Relaxed point defects in Sc6GeS5 (C2/m)

Each is one defect in a periodic cell, named by the atoms that it adds and removes. Nearby atoms may have rearranged, and its site needn't be the most stable one. Unless it was free, the lattice is the bulk crystal's, which may come from another functional.

One Sc vacancy (Ge4S20Sc23), relaxed in r2SCAN:
47
Lattice="-5.3699 -5.5822 6.0861 -10.7398 0 12.1721 -12.9038 0 0.0033" pbc="T T T"
Ge -12.903 0 0.007
Sc -8.586 0 1.505
Sc -2.122 0 1.552
S -13.997 -1.902 3.022
S -10.733 0 3.031
S -7.533 -1.868 3.05
S -4.294 0 3.054
Sc -12.895 -3.686 4.579
Sc -6.445 -3.731 4.573
Sc -16.094 -1.836 4.574
Sc -9.715 -1.841 4.572
Sc -6.451 0 4.578
Ge -14.959 0 6.029
S -15.058 -3.723 6.094
S -8.595 -3.724 6.087
S -18.266 -1.863 6.09
S -11.808 -1.889 6.118
Ge -8.608 0 6.073
Sc -17.216 -3.739 7.644
Sc -10.744 -3.743 7.614
Sc -13.976 -1.845 7.58
Sc -7.531 -1.838 7.593
Sc -17.171 0 7.591
Sc -10.765 0 7.56
S -19.367 -3.68 9.108
S -12.903 -3.714 9.136
S -16.119 -1.864 9.129
S -9.674 -1.862 9.129
S -19.329 0 9.13
S -12.893 0 9.132
Sc -21.464 -3.746 10.66
Sc -15.085 -3.741 10.658
Sc -18.265 -1.897 10.666
Sc -11.815 -1.851 10.659
Sc -21.49 0 10.667
Sc -15.058 0 10.654
S -23.635 -3.719 12.176
S -17.177 -3.693 12.204
S -20.428 -1.859 12.18
S -13.965 -1.858 12.173
Ge -17.197 0 12.163
Sc -19.346 -3.737 13.666
Sc -12.901 -3.744 13.679
Sc -22.586 -1.843 13.73
Sc -16.114 -1.839 13.7
S -21.489 -3.718 15.215
S -15.044 -3.72 15.216

One S vacancy (Ge4S19Sc24), relaxed in r2SCAN:
47
Lattice="-5.3699 -5.5822 6.0861 -10.7398 0 12.1721 -12.9038 0 0.0033" pbc="T T T"
Sc -8.623 -0.013 1.518
Sc -2.182 -0.046 1.504
S -13.976 -1.858 3.046
S -7.524 -1.868 3.044
Sc -12.931 -3.722 4.572
Sc -6.452 -3.727 4.587
Sc -9.66 -1.851 4.56
Sc -16.132 -1.847 4.583
Sc -12.865 -0.046 4.585
Sc -6.424 -0.013 4.571
Ge -18.284 -5.56 6.122
S -15.05 -3.721 6.089
S -8.598 -3.722 6.095
S -18.278 -1.867 6.103
S -11.827 -1.863 6.084
Ge -8.587 -0.008 6.098
Sc -17.133 -3.707 7.584
Sc -10.747 -3.729 7.595
Sc -7.527 -1.854 7.603
Sc -13.999 -1.835 7.606
Sc -17.183 -0.013 7.597
Sc -10.753 -0.003 7.609
S -16.121 -5.576 9.134
S -9.667 -5.576 9.127
S -12.894 -3.71 9.13
S -16.126 -1.868 9.142
S -9.661 -1.868 9.119
S -19.346 -0.016 9.132
Sc -21.558 -3.707 10.68
Sc -15.041 -3.729 10.666
Sc -18.261 -1.854 10.658
Sc -11.788 -1.835 10.655
Sc -21.508 -0.013 10.667
Sc -15.034 -0.003 10.652
Ge -20.408 -5.56 12.142
S -23.641 -3.721 12.175
S -17.19 -3.722 12.165
S -20.413 -1.867 12.161
S -13.961 -1.863 12.177
Ge -17.2 -0.008 12.163
Sc -19.335 -3.727 13.674
Sc -12.857 -3.722 13.689
Sc -16.128 -1.851 13.701
Sc -22.559 -1.847 13.681
S -18.264 -5.577 15.216
S -21.495 -3.716 15.215
S -15.033 -3.716 15.218
